Relaxed surfaces of AlAs2GaGeSi (P63mc)

Miller indices refer to the conventional cell with roughly a = 4.0 Å, c = 19.5 Å. A slab's termination, or an adsorbate's site, needn't be the most stable one. Unless it was free, the lattice is the bulk crystal's, which may come from another functional.

A (10-10) slab (12 Al, 24 As, 12 Ga, 12 Ge and 12 Si atoms), relaxed in r2SCAN+rVV10:
72
Lattice="7.9238 0 0 0 19.5365 0 0 0 23.0897" pbc="T T F"
As 4.009 8.863 6.693
As 7.896 8.867 6.697
Ge 4.591 15.665 6.869
Ge 7.31 15.661 6.873
Ga 4.018 13.377 7.511
Ga 7.876 13.373 7.518
Si 4.778 6.913 7.595
Si 7.131 6.915 7.598
As 1.989 2.515 7.767
As 5.952 2.479 7.773
Al 1.994 9.531 7.959
Al 5.95 9.625 7.999
As 1.988 12.08 8.024
As 5.946 12.039 8.158
Al 1.987 0.295 8.532
Al 5.947 0.273 8.56
Ga 0.001 3.098 9.105
Ga 3.979 3.098 9.104
Si 4.001 16.159 9.152
Si 7.906 16.16 9.153
As 0.016 18.59 9.212
As 3.955 18.589 9.213
Ge 0.034 5.572 9.339
Ge 3.948 5.571 9.337
As 1.99 8.844 10.331
Ge 1.992 15.444 10.311
Si 1.991 6.472 10.432
Si 5.951 6.498 10.376
As 5.951 8.879 10.368
Ga 1.987 12.973 10.381
Ga 5.949 12.995 10.447
Ge 5.952 15.471 10.372
As 0.02 2.367 11.473
As 3.956 2.367 11.473
Al 0.016 9.695 11.507
Al 3.962 9.694 11.508
Al 0.015 19.462 11.544
Al 3.961 19.464 11.544
As 0.019 12.135 11.579
As 3.955 12.135 11.578
Ga 5.95 3.228 12.604
Si 1.992 16.24 12.619
Ga 1.989 3.205 12.67
Ge 1.992 5.676 12.74
Ge 5.953 5.704 12.679
Si 5.95 16.266 12.674
As 1.989 18.613 12.72
As 5.95 18.647 12.683
Ge 0.033 15.341 13.711
Ge 3.948 15.34 13.715
As 0.017 8.822 13.839
As 3.956 8.821 13.838
Si 4.002 6.391 13.899
Si 7.907 6.393 13.898
Ga -0.001 12.867 13.946
Ga 3.978 12.867 13.946
Al 5.948 10.042 14.491
Al 1.988 10.064 14.519
As 5.946 2.271 14.892
As 1.989 2.311 15.027
Al 1.994 19.299 15.092
Al 5.949 19.393 15.051
As 5.951 12.248 15.278
As 1.988 12.284 15.284
Ga 4.019 3.608 15.54
Ga 7.877 3.604 15.532
Si 4.778 16.682 15.457
Si 7.132 16.684 15.453
Ge 4.594 5.896 16.18
Ge 7.313 5.891 16.179
As 4.009 18.631 16.359
As 7.896 18.637 16.353

A (10-10) slab (6 Al, 12 As, 6 Ga, 6 Ge and 6 Si atoms), relaxed in r2SCAN+rVV10:
36
Lattice="3.9619 0 0 0 19.5365 0 0 0 24.2334" pbc="T T F"
As 0 2.589 6.776
Al 0 0.361 7.522
Si 1.981 16.18 7.921
Ga 1.981 3.13 8.131
As 1.981 18.63 8.119
Ge 1.981 5.553 8.624
As 0 9.033 8.906
Si 0 6.725 9.233
Ge 0 15.691 9.246
Ga 0 13.318 9.677
Al 1.981 9.608 10.204
As 1.981 12.105 10.334
As 1.981 2.315 10.472
Al 1.981 19.405 10.477
Ga 0 3.242 11.547
Ge 0 5.704 11.506
Si 0 16.264 11.597
As 0 18.631 11.667
Si 1.981 6.496 12.637
As 1.981 8.862 12.566
Ga 1.981 13.011 12.686
Ge 1.981 15.472 12.727
Al 0 9.637 13.757
As 0 12.083 13.762
As 0 2.337 13.9
Al 0 19.376 14.029
Ga 1.981 3.55 14.557
Ge 1.981 5.923 14.987
Si 1.981 16.493 15
As 1.981 18.801 15.327
Ge 0 15.321 15.61
As 0 8.862 16.115
Ga 0 12.899 16.103
Si 0 6.412 16.312
Al 1.981 10.129 16.712
As 1.981 12.358 17.458

A (10-11) slab (16 Al, 32 As, 16 Ga, 16 Ge and 16 Si atoms), relaxed in r2SCAN+rVV10 with the first 40 atoms held:
96
Lattice="7.9238 0 0 1.981 19.8355 0 0 0 26.2012" pbc="T T F"
As 1.981 1.806 10.771
As 5.943 1.806 10.771
As 3.962 8.382 10.765
As 7.924 8.382 10.765
Si 1.981 15.854 10.916
Si 5.943 15.854 10.916
As 1.981 18.201 11.328
As 5.943 18.201 11.328
Ga 3.962 12.483 11.485
Ga 7.924 12.483 11.485
Ge 3.962 14.898 11.909
Ge 7.924 14.898 11.909
Ga 3.962 2.466 12.048
Ga 7.924 2.466 12.048
Al 1.981 9.026 12.039
Al 5.943 9.026 12.039
Ge 3.962 4.881 12.472
Ge 7.924 4.881 12.472
As 1.981 11.427 12.461
As 5.943 11.427 12.461
Si 1.981 5.442 13.732
Si 5.943 5.442 13.732
Al 1.981 18.647 13.729
Al 5.943 18.647 13.729
As 1.981 7.788 14.144
As 5.943 7.788 14.144
As 3.962 1.212 14.151
As 7.924 1.212 14.151
Si 3.962 15.261 14.295
Si 7.924 15.261 14.295
As 3.962 17.607 14.707
As 7.924 17.607 14.707
Ga 1.981 11.89 14.865
Ga 5.943 11.89 14.865
Ge 1.981 14.304 15.289
Ge 5.943 14.304 15.289
Ga 1.981 1.873 15.428
Ga 5.943 1.873 15.428
Al 3.962 8.432 15.418
Al 7.924 8.432 15.418
As 3.966 2.595 7.148
As 7.925 2.57 7.118
As 1.949 9.043 7.138
As 5.975 9.05 7.133
Si 3.964 16.373 7.264
Si 7.922 16.351 7.253
Al 3.969 0.269 7.493
Al 7.923 0.251 7.483
Si 1.169 6.969 7.676
Si 6.748 6.97 7.675
As 7.923 18.744 7.875
As 3.968 18.758 7.876
Al 3.964 9.392 8.521
Ge 1.985 15.677 8.507
Ge 5.939 15.672 8.509
Ga 1.965 2.908 8.552
Ga 5.965 2.911 8.556
Al 7.92 9.551 8.565
Ga 2.02 13.258 8.578
Ga 5.917 13.253 8.577
As 3.966 11.874 9.009
As 7.932 11.983 9.036
Ge 1.993 5.333 9.157
Ge 5.933 5.337 9.156
Al 3.963 19.232 10.322
Al 7.924 19.231 10.319
Si 3.963 6.046 10.364
Si 7.928 6.039 10.372
Ge 1.973 4.314 15.823
As 3.961 10.833 15.825
As 7.923 10.834 15.827
Ge 5.946 4.299 15.89
Si 3.92 4.767 17.164
Si 7.973 4.756 17.177
Al 3.955 17.888 17.171
Al 7.922 17.981 17.187
As 1.966 0.49 17.487
As 5.944 0.635 17.595
As 3.961 7.186 17.565
As 7.924 7.182 17.565
Si 1.971 14.915 17.687
Si 5.948 14.921 17.688
Ge 7.919 13.639 18.137
Ge 3.961 13.656 18.137
Ga 3.881 1.741 18.32
Ga 7.998 1.767 18.343
Ga 3.962 11.179 18.285
Ga 7.921 11.169 18.291
Al 1.979 8.308 18.403
Al 5.942 8.302 18.404
As 1.97 17.134 18.374
As 5.948 17.142 18.371
Ge 3.31 3.888 19.322
Ge 0.617 3.91 19.383
As 1.982 10.383 19.511
As 5.938 10.377 19.511

A (11-20) slab (12 Al, 24 As, 12 Ga, 12 Ge and 12 Si atoms), relaxed in r2SCAN+rVV10:
72
Lattice="6.8622 0 0 0 19.5365 0 0 0 23.8448" pbc="T T F"
Ge 2.092 5.917 6.738
As 4.385 8.863 6.704
Ge 4.771 15.685 6.738
As 2.477 18.632 6.704
As 6.795 2.406 6.753
As 0.068 12.175 6.753
Al 0.429 0.172 7.427
Ga 1.982 3.538 7.389
Al 6.434 9.94 7.427
Ga 4.88 13.306 7.389
Si 4.209 6.683 7.502
Si 2.653 16.451 7.502
Al 3.419 9.691 8.826
Al 3.443 19.46 8.826
As 3.456 2.369 8.933
Ga 5.762 3.199 8.856
Si 1.166 6.506 8.92
As 3.407 12.138 8.933
Ga 1.1 12.968 8.856
Si 5.696 16.275 8.92
Ge 5.764 5.668 8.971
As 1.113 8.883 8.978
Ge 1.099 15.436 8.971
As 5.749 18.651 8.978
As 0.01 2.393 10.915
Ga 2.307 3.259 10.944
Ge 2.276 5.72 10.913
Si 4.563 6.481 10.94
As 4.545 8.865 10.867
As 6.852 12.161 10.915
Ga 4.555 13.027 10.944
Ge 4.586 15.488 10.913
Si 2.299 16.249 10.94
As 2.317 18.633 10.867
Al 6.842 9.718 10.99
Al 0.02 19.486 10.99
As 3.441 2.393 12.93
Ga 5.738 3.259 12.9
Ge 5.707 5.72 12.932
Si 1.132 6.481 12.905
Al 3.411 9.718 12.854
As 3.421 12.161 12.93
Ga 1.124 13.027 12.9
Ge 1.155 15.488 12.932
Si 5.73 16.249 12.905
Al 3.451 19.486 12.854
As 1.114 8.865 12.978
As 5.749 18.633 12.978
As 0.024 2.369 14.912
Ge 2.333 5.668 14.874
Si 4.597 6.506 14.925
As 4.544 8.883 14.867
As 6.838 12.138 14.912
Ge 4.53 15.436 14.874
Si 2.265 16.275 14.925
As 2.318 18.651 14.867
Ga 2.331 3.199 14.989
Al 6.85 9.691 15.019
Ga 4.531 12.968 14.989
Al 0.012 19.46 15.019
Si 0.778 6.683 16.342
Si 6.084 16.451 16.342
Al 3.86 0.172 16.418
Al 3.002 9.94 16.418
Ga 5.413 3.538 16.455
Ga 1.449 13.306 16.455
As 3.364 2.406 17.092
Ge 5.523 5.917 17.107
As 0.954 8.863 17.141
As 3.499 12.175 17.092
Ge 1.34 15.685 17.107
As 5.908 18.632 17.141

A (21-30) slab (16 Al, 32 As, 16 Ga, 16 Ge and 16 Si atoms), relaxed in r2SCAN+rVV10:
96
Lattice="10.4822 0 0 0 19.5365 0 0 0 24.3147" pbc="T T F"
As 10.47 2.414 6.792
Ge 2.114 5.887 7.141
As 2.476 18.647 7.26
Al 0.326 0.196 7.577
As 4.355 8.864 7.551
Ge 4.731 15.711 7.666
Ga 1.883 3.533 7.803
As 6.668 2.524 7.981
As 6.852 12.174 8.088
Si 2.505 16.466 8.069
Si 4.039 6.683 8.274
Ga 4.745 13.332 8.3
Si 8.817 16.144 8.427
Ga 8.97 3.106 8.629
Al 6.21 9.943 8.647
Al 6.944 0.296 8.693
As 8.996 18.57 8.696
As 0.59 8.988 8.783
Ge 9.179 5.536 9.119
Si 0.816 6.661 9.067
Ge 0.589 15.6 9.165
Al 2.85 9.603 9.401
As 3.007 12.089 9.495
Al 3.025 19.461 9.531
As 3.053 2.366 9.588
Ga 0.91 13.237 9.576
Ga 5.345 3.192 9.935
Ge 5.266 5.648 10
Si 5.298 16.26 9.97
As 5.285 18.652 10.019
Ga 7.435 13.045 10.336
As 7.527 8.883 10.393
Ge 7.555 15.501 10.4
Si 7.467 6.514 10.452
Al 9.842 9.684 10.734
As 9.68 12.134 10.84
As 9.744 2.353 10.886
Al 9.728 19.427 10.908
Ge 1.465 5.718 11.244
Ga 1.515 3.251 11.299
Si 1.513 16.288 11.328
As 1.536 18.661 11.33
As 3.714 8.862 11.615
Si 3.729 6.48 11.716
Ga 3.746 13.01 11.72
Ge 3.758 15.485 11.682
Al 5.97 9.708 12.109
As 5.995 12.154 12.14
As 5.984 2.386 12.175
Al 6.01 19.477 12.205
Ga 8.234 3.242 12.595
Ge 8.222 5.717 12.633
Si 8.251 16.248 12.599
As 8.265 18.63 12.699
Si 10.466 6.52 12.986
As 10.444 8.893 12.985
Ga 10.465 13.019 13.015
Ge 0.033 15.486 13.07
Al 2.252 9.659 13.407
As 2.236 12.121 13.429
As 2.299 2.365 13.475
Al 2.137 19.452 13.581
Ge 4.424 5.733 13.915
Si 4.513 16.283 13.862
As 4.453 18.652 13.922
Ga 4.545 3.277 13.979
Si 6.682 6.492 14.345
As 6.695 8.884 14.296
Ge 6.713 15.416 14.315
Ga 6.635 12.96 14.38
Ga 0.587 3.468 14.738
As 8.927 12.134 14.727
As 8.972 2.32 14.82
Al 8.955 9.692 14.784
Al 9.129 19.372 14.914
Ge 0.908 5.832 15.15
Ge 2.8 15.304 15.196
Si 0.681 16.429 15.248
As 0.908 18.756 15.532
As 2.984 8.802 15.619
Al 5.036 10.064 15.622
Al 5.769 0.174 15.668
Ga 3.01 12.875 15.685
Si 3.162 6.376 15.888
Ga 7.235 3.563 16.015
Si 7.94 16.451 16.041
As 5.128 2.406 16.226
Si 9.475 6.698 16.246
As 5.312 12.292 16.334
Ga 10.097 13.301 16.512
Ge 7.249 5.942 16.649
Al 1.171 9.964 16.738
As 7.625 18.632 16.763
As 9.504 8.879 17.055
Ge 9.866 15.655 17.173
As 1.51 12.182 17.522

A (11-21) slab (12 Al, 24 As, 12 Ga, 12 Ge and 12 Si atoms), relaxed in r2SCAN+rVV10 with the first 28 atoms held:
72
Lattice="6.8622 0 0 3.4311 19.6367 0 0 0 25.5178" pbc="T T F"
As 3.431 11.543 10.576
Ga 8.006 12.41 10.664
Ge 8.006 14.849 10.912
Si 5.719 15.615 10.989
As 5.719 17.985 11.23
Al 3.431 18.835 11.316
As 6.862 1.624 11.562
Ga 2.287 2.491 11.65
Ge 2.287 4.931 11.897
Si 4.575 5.697 11.975
As 4.575 8.067 12.215
Al 6.862 8.917 12.301
As 6.862 11.343 12.547
Ga 4.575 12.21 12.635
Ge 4.575 14.649 12.883
Si 9.15 15.415 12.96
As 9.15 17.786 13.201
Al 6.862 18.636 13.287
As 3.431 1.425 13.533
Ga 5.719 2.292 13.621
Ge 5.719 4.731 13.868
Si 1.144 5.497 13.946
As 8.006 7.867 14.186
Al 3.431 8.717 14.272
As 3.431 11.143 14.518
Ga 8.006 12.01 14.606
Ge 8.006 14.449 14.853
Si 5.719 15.215 14.931
As 5.942 18.409 7.02
Ge 7.897 14.741 7.084
As 6.829 2.064 7.425
Si 6.04 16.155 7.618
Ge 2.132 5.581 7.74
Al 3.872 19.394 7.826
As 4.432 8.545 8.028
Ga 2.025 3.138 8.15
As 7.031 11.894 8.395
Si 4.262 6.267 8.573
Al 6.532 9.519 8.763
Ge 4.467 15.079 8.962
Si 9.042 15.799 8.99
Ga 4.89 12.7 9.074
As 9.14 18.174 9.211
Al 6.831 19.011 9.263
As 3.471 1.808 9.569
Ga 5.779 2.643 9.596
Ge 5.795 5.099 9.934
Si 1.205 5.925 9.974
As 8.032 8.305 10.229
Al 3.489 9.103 10.255
As 5.686 17.583 15.183
Al 3.325 18.261 15.447
As 6.873 1.124 15.514
Ga 2.313 1.997 15.678
Ge 2.358 4.494 15.815
Si 4.619 5.368 15.95
As 4.583 7.763 16.2
Al 6.914 8.58 16.337
As 6.948 11.047 16.582
Ga 4.645 11.877 16.594
Si 9.245 14.827 16.84
Ge 4.708 14.306 16.881
Al 7.25 18.401 16.874
Ga 5.433 2.201 17.143
Si 7.68 5.412 17.359
As 9.228 17.179 17.505
As 3.388 1.001 17.658
Al 2.982 8.778 17.773
Ga 8.657 12.477 17.79
Ge 5.573 4.518 18.022
As 7.848 7.51 18.361
As 3.538 10.964 18.616

A (20-21) slab (24 Al, 48 As, 24 Ga, 24 Ge and 24 Si atoms), relaxed in r2SCAN+rVV10 with the first 64 atoms held:
144
Lattice="7.9238 0 0 1.981 39.2234 0 0 0 25.2617" pbc="T T F"
Ga 3.962 12.826 10.393
Ga 7.924 12.826 10.393
Al 3.962 38.921 10.388
Al 7.924 38.921 10.388
As 1.981 2.127 10.601
As 5.943 2.127 10.601
Ge 3.962 15.268 10.607
Ge 7.924 15.268 10.607
Al 1.981 9.429 11.242
Al 5.943 9.429 11.242
Si 1.981 35.597 11.244
Si 5.943 35.597 11.244
As 1.981 11.858 11.456
As 5.943 11.858 11.456
Si 3.962 25.766 11.529
Si 7.924 25.766 11.529
As 1.981 37.97 11.453
As 5.943 37.97 11.453
As 3.962 28.139 11.737
As 7.924 28.139 11.737
Ga 3.962 2.895 11.817
Ga 7.924 2.895 11.817
Ge 3.962 5.337 12.031
Ge 7.924 5.337 12.031
Al 1.981 19.16 12.097
Al 5.943 19.16 12.097
Ga 3.962 32.287 12.102
Ga 7.924 32.287 12.102
As 1.981 21.588 12.31
As 5.943 21.588 12.31
Ge 3.962 34.73 12.316
Ge 7.924 34.73 12.316
Si 3.962 15.835 12.953
Si 7.924 15.835 12.953
Al 1.981 28.89 12.951
Al 5.943 28.89 12.951
Si 1.981 6.004 13.238
Si 5.943 6.004 13.238
As 3.962 18.208 13.162
As 7.924 18.208 13.162
As 1.981 31.319 13.165
As 5.943 31.319 13.165
As 1.981 8.378 13.446
As 5.943 8.378 13.446
Ga 3.962 22.356 13.526
Ga 7.924 22.356 13.526
Ge 3.962 24.799 13.74
Ge 7.924 24.799 13.74
Ga 1.981 12.525 13.811
Ga 5.943 12.525 13.811
Al 1.981 38.621 13.806
Al 5.943 38.621 13.806
As 3.962 1.827 14.019
As 7.924 1.827 14.019
Ge 1.981 14.968 14.025
Ge 5.943 14.968 14.025
Al 3.962 9.129 14.66
Al 7.924 9.129 14.66
Si 3.962 35.297 14.662
Si 7.924 35.297 14.662
As 3.962 11.557 14.874
As 7.924 11.557 14.874
As 3.962 37.67 14.871
As 7.924 37.67 14.871
As 3.96 2.69 6.971
As 7.925 2.689 6.971
Al 3.959 0.389 7.488
Al 7.927 0.389 7.488
Si 3.962 35.852 7.598
Si 7.924 35.874 7.586
As 3.962 38.289 7.962
As 7.924 38.302 7.961
As 2.018 28.47 8.086
As 5.905 28.47 8.086
Ga 1.981 3.161 8.348
Ga 5.943 3.158 8.346
As 3.962 21.991 8.609
As 7.924 22.012 8.627
Si 2.797 26.432 8.785
Si 5.127 26.432 8.785
Ge 1.969 35.225 8.85
Ge 5.954 35.225 8.85
Ge 1.981 5.521 9.117
Ge 5.943 5.519 9.116
Ga 1.949 32.811 9.124
Ga 5.974 32.812 9.124
Al 3.962 19.716 9.182
Al 7.924 19.731 9.189
Si 1.98 16 9.409
Si 5.943 16 9.409
Al 7.924 28.949 9.414
Al 3.962 29.123 9.445
As 1.979 18.425 9.705
As 5.945 18.425 9.705
As 7.924 31.473 9.68
As 3.962 31.589 9.7
Si 3.962 6.606 9.887
Si 7.923 6.606 9.887
As 3.962 8.939 9.893
As 7.924 8.939 9.893
Ga 1.995 22.479 10
Ga 5.929 22.479 10
Ge 1.963 24.938 10.395
Ge 5.961 24.938 10.395
Ga 1.981 2.941 14.86
Ga 5.943 2.941 14.86
Si 1.999 25.381 14.991
Si 5.925 25.381 14.991
As 1.974 27.799 15.18
As 5.95 27.799 15.18
Ge 1.981 34.2 15.352
Ge 5.943 34.2 15.352
Ge 1.981 5.257 15.544
Ge 5.943 5.257 15.544
Al 3.962 18.688 15.602
Al 7.924 18.788 15.61
Ga 1.98 31.77 15.633
Ga 5.944 31.77 15.633
As 3.962 21.138 15.686
As 7.924 21.301 15.783
Al 3.962 28.936 15.962
Al 7.924 28.943 15.979
Si 1.972 15.786 16.362
Si 5.952 15.786 16.362
Ga 2.061 22.466 16.41
Ga 5.863 22.466 16.411
As 1.972 18.057 16.849
As 5.952 18.057 16.849
Si 3.962 5.632 16.908
Si 7.924 5.634 16.909
As 3.962 8.094 16.931
As 7.924 8.096 16.933
Ge 3.962 14.611 16.947
As 3.962 31.076 16.908
As 7.924 31.087 16.917
Ge 7.924 14.592 16.951
Ge 2.606 24.704 17.22
Ge 5.318 24.704 17.22
Ga 3.962 12.173 17.294
Ga 7.924 12.159 17.299
Al 1.982 9.296 17.639
Al 5.942 9.296 17.639
As 1.984 11.461 18.562
As 5.94 11.461 18.562
